Relaxed surfaces of BiTeI (R-3m)

Miller indices refer to the conventional cell with roughly a = 4.3 Å, c = 41.3 Å. A slab's termination, or an adsorbate's site, needn't be the most stable one. Unless it was free, the lattice is the bulk crystal's, which may come from another functional.

A (0001) slab (2 Bi, 2 I and 2 Te atoms), relaxed in r2SCAN+rVV10:
6
Lattice="4.3544 0 0 -2.1772 3.7711 0 0 0 25.3359" pbc="T T F"
I 0 0 7.222
Bi 0 2.514 9.299
Te 2.177 1.257 11.008
Te 0 2.514 14.328
Bi 2.177 1.257 16.037
I 0 0 18.113

A (0001) slab (2 Bi, 2 I and 2 Te atoms), relaxed in r2SCAN+rVV10:
6
Lattice="4.3544 0 0 -2.1772 3.7711 0 0 0 25.3467" pbc="T T F"
Te 0 0 7.249
Bi 0 2.514 8.949
I 2.177 1.257 11.031
I 0 0 14.316
Bi 0 2.514 16.398
Te 2.177 1.257 18.098
